Relaxed structures: P63/mmc Mg(0001) on Fm-3m NiSi2(111)

13 cells of Mg(0001) on 9 of NiSi2(111), with [52-70] along [10-1]; the film is strained by +0.7% and +0.7% in the plane and −0.1% along its normal. The learned potential PET-MAD placed the film on the substrate, for up to three pairs of terminations. DFT then relaxed up to 6 Å on each side of the interface, with the rest of the substrate held and the rest of the film rigid, and the same atoms of each slab alone.

The interface (Mg65Ni36Si72), relaxed in r2SCAN+rVV10:
173
Lattice="11.4011 0 0 -5.7006 9.8737 0 0 0 38.4" pbc="T T F"
Si -0.003 2.198 7.613
Si 3.797 2.198 7.613
Si 7.598 2.198 7.613
Si -1.903 5.489 7.613
Si 1.897 5.489 7.613
Si 5.697 5.489 7.613
Si -3.804 8.78 7.613
Si -0.003 8.78 7.613
Si 3.797 8.78 7.613
Ni 3.797 0.004 8.373
Ni 7.597 0.004 8.373
Ni 11.397 0.004 8.373
Ni -1.904 3.296 8.373
Ni 1.897 3.296 8.373
Ni 5.697 3.296 8.373
Ni -3.804 6.587 8.373
Ni -0.004 6.587 8.373
Ni 3.797 6.587 8.373
Si 1.897 1.102 9.093
Si 5.697 1.102 9.093
Si 9.498 1.102 9.093
Si -0.003 4.393 9.093
Si 3.797 4.393 9.093
Si 7.597 4.393 9.093
Si -1.903 7.684 9.093
Si 1.897 7.684 9.093
Si 5.697 7.684 9.093
Si 3.798 0.001 10.661
Si 7.598 0.001 10.661
Si 11.399 0.001 10.661
Si 1.898 3.293 10.661
Si 5.698 3.293 10.661
Si 9.498 3.293 10.661
Si -0.003 6.584 10.661
Si 3.798 6.584 10.661
Si 7.598 6.584 10.661
Ni 1.898 1.099 11.457
Ni 5.698 1.099 11.457
Ni 9.498 1.099 11.457
Ni -0.003 4.39 11.457
Ni 3.798 4.39 11.457
Ni 7.598 4.39 11.457
Ni -1.903 7.681 11.457
Ni 1.898 7.681 11.457
Ni 5.698 7.681 11.457
Si -0.002 2.196 12.207
Si 3.798 2.196 12.207
Si 7.599 2.196 12.207
Si -1.902 5.487 12.207
Si 1.898 5.487 12.207
Si 5.699 5.487 12.207
Si -3.802 8.778 12.207
Si -0.002 8.778 12.207
Si 3.798 8.778 12.207
Si 1.887 1.112 13.777
Si 5.689 1.103 13.778
Si 9.491 1.112 13.77
Si -0.023 4.397 13.77
Si 3.786 4.392 13.766
Si 7.589 4.39 13.769
Si -1.917 7.689 13.778
Si 1.88 7.69 13.768
Si 5.69 7.694 13.765
Ni -0.015 2.211 14.548
Ni 3.793 2.204 14.543
Ni 7.597 2.199 14.548
Ni -1.922 5.487 14.547
Ni 1.881 5.489 14.513
Ni 5.692 5.493 14.509
Ni -3.814 8.792 14.538
Ni -0.014 8.781 14.545
Ni 3.788 8.79 14.514
Si 3.786 0.011 15.323
Si 7.587 0.002 15.316
Si 11.381 0.016 15.307
Si 1.891 3.305 15.315
Si 5.694 3.305 15.305
Si -0.02 6.584 15.309
Si 3.783 6.591 15.252
Si 7.576 6.599 15.307
Si 9.485 3.301 15.356
Si 5.667 5.513 16.847
Si -0.031 2.234 16.906
Si 3.785 2.224 16.913
Si 7.58 2.203 16.908
Si -1.96 5.505 16.905
Si 1.855 5.505 16.854
Si -3.841 8.82 16.907
Si -0.043 8.786 16.919
Si 3.766 8.802 16.854
Ni 3.758 6.603 17.5
Ni 3.768 0.029 17.585
Ni 11.352 0.039 17.577
Ni 1.883 3.341 17.591
Ni 5.699 3.333 17.57
Ni -0.05 6.577 17.578
Ni 7.527 6.618 17.577
Ni 1.884 9.862 17.592
Ni 9.466 3.313 17.664
Si 3.812 4.448 18.329
Si 1.877 7.64 18.331
Si 5.61 7.707 18.33
Si 5.713 1.11 18.364
Si 9.48 1.083 18.4
Si 1.868 1.158 18.363
Si -0.007 4.422 18.401
Si 7.552 4.436 18.404
Si -1.975 7.681 18.364
Mg 3.809 6.595 20.257
Mg 8.081 2.239 20.379
Mg -0.24 2.576 20.373
Mg 2.606 3.438 20.428
Mg 5.714 4.179 20.391
Mg -2.081 5.053 20.381
Mg 0.783 6.1 20.41
Mg 7.141 7.076 20.393
Mg 1.727 9.198 20.439
Mg 4.939 9.458 20.399
Mg 2.139 0.354 20.797
Mg 5.017 1.281 20.833
Mg -1.338 8.189 20.808
Mg 9.938 1.485 22.972
Mg 7.774 3.809 22.978
Mg -0.523 4.527 22.975
Mg 2.523 5.315 22.959
Mg 5.576 6.063 22.955
Mg 3.402 8.332 22.962
Mg 6.935 0.774 23.092
Mg 1.585 2.268 23.074
Mg 4.664 3.078 23.101
Mg -2.738 6.773 23.072
Mg 0.389 7.591 23.103
Mg -4.973 9.039 23.084
Mg -1.876 9.854 23.22
Mg 2.08 0.498 25.611
Mg 5.149 1.257 25.611
Mg 8.219 2.017 25.611
Mg -0.113 2.776 25.611
Mg 2.957 3.536 25.611
Mg 6.026 4.295 25.611
Mg -2.305 5.055 25.611
Mg 0.764 5.814 25.611
Mg 3.834 6.574 25.611
Mg 6.903 7.333 25.611
Mg -1.428 8.093 25.611
Mg 1.641 8.852 25.611
Mg 4.711 9.612 25.611
Mg 6.905 0.75 28.201
Mg 9.974 1.51 28.201
Mg 1.643 2.269 28.201
Mg 4.712 3.029 28.201
Mg 7.782 3.788 28.201
Mg -0.55 4.548 28.201
Mg 2.52 5.307 28.201
Mg 5.589 6.067 28.201
Mg -2.742 6.826 28.201
Mg 0.327 7.586 28.201
Mg 3.397 8.345 28.201
Mg -4.935 9.105 28.201
Mg -1.865 9.864 28.201
Mg 2.08 0.497 30.81
Mg 5.15 1.256 30.81
Mg 8.219 2.016 30.81
Mg -0.112 2.776 30.81
Mg 2.957 3.535 30.81
Mg 6.027 4.295 30.81
Mg -2.305 5.054 30.81
Mg 0.765 5.814 30.81
Mg 3.834 6.573 30.81
Mg 6.904 7.333 30.81
Mg -1.428 8.092 30.81
Mg 1.642 8.852 30.81
Mg 4.711 9.611 30.81

The strained slab of P63/mmc Mg(0001) alone (Mg65), relaxed in r2SCAN+rVV10:
65
Lattice="11.4011 0 0 -5.7006 9.8737 0 0 0 24" pbc="T T F"
Mg 2.082 0.489 6.807
Mg 5.152 1.248 6.808
Mg 8.222 2.007 6.805
Mg -0.109 2.768 6.805
Mg 2.961 3.527 6.804
Mg 6.031 4.287 6.803
Mg -2.303 5.045 6.805
Mg 0.767 5.803 6.803
Mg 3.837 6.565 6.806
Mg 6.905 7.325 6.804
Mg -1.426 8.083 6.808
Mg 1.644 8.842 6.804
Mg 4.712 9.604 6.804
Mg 6.909 0.743 9.414
Mg 9.979 1.503 9.413
Mg 1.647 2.263 9.414
Mg 4.717 3.021 9.412
Mg 7.786 3.781 9.413
Mg -0.546 4.541 9.414
Mg 2.524 5.301 9.414
Mg 5.594 6.06 9.414
Mg -2.739 6.819 9.414
Mg 0.33 7.579 9.412
Mg 3.401 8.339 9.414
Mg -4.93 9.099 9.413
Mg -1.861 9.858 9.413
Mg 2.085 0.49 11.998
Mg 5.155 1.249 11.998
Mg 8.225 2.009 11.998
Mg -0.107 2.768 11.998
Mg 2.962 3.528 11.998
Mg 6.032 4.287 11.998
Mg -2.3 5.047 11.998
Mg 0.77 5.806 11.998
Mg 3.84 6.566 11.998
Mg 6.909 7.325 11.998
Mg -1.423 8.085 11.998
Mg 1.647 8.844 11.998
Mg 4.716 9.604 11.998
Mg 6.911 0.742 14.588
Mg 9.98 1.502 14.588
Mg 1.649 2.261 14.588
Mg 4.718 3.021 14.588
Mg 7.788 3.78 14.588
Mg -0.544 4.54 14.588
Mg 2.526 5.299 14.588
Mg 5.595 6.059 14.588
Mg -2.736 6.818 14.588
Mg 0.333 7.578 14.588
Mg 3.403 8.337 14.588
Mg -4.929 9.097 14.588
Mg -1.86 9.856 14.588
Mg 2.086 0.489 17.197
Mg 5.156 1.249 17.197
Mg 8.225 2.008 17.197
Mg -0.107 2.768 17.197
Mg 2.963 3.527 17.197
Mg 6.033 4.287 17.197
Mg -2.299 5.046 17.197
Mg 0.77 5.806 17.197
Mg 3.84 6.565 17.197
Mg 6.91 7.325 17.197
Mg -1.422 8.084 17.197
Mg 1.648 8.844 17.197
Mg 4.717 9.603 17.197
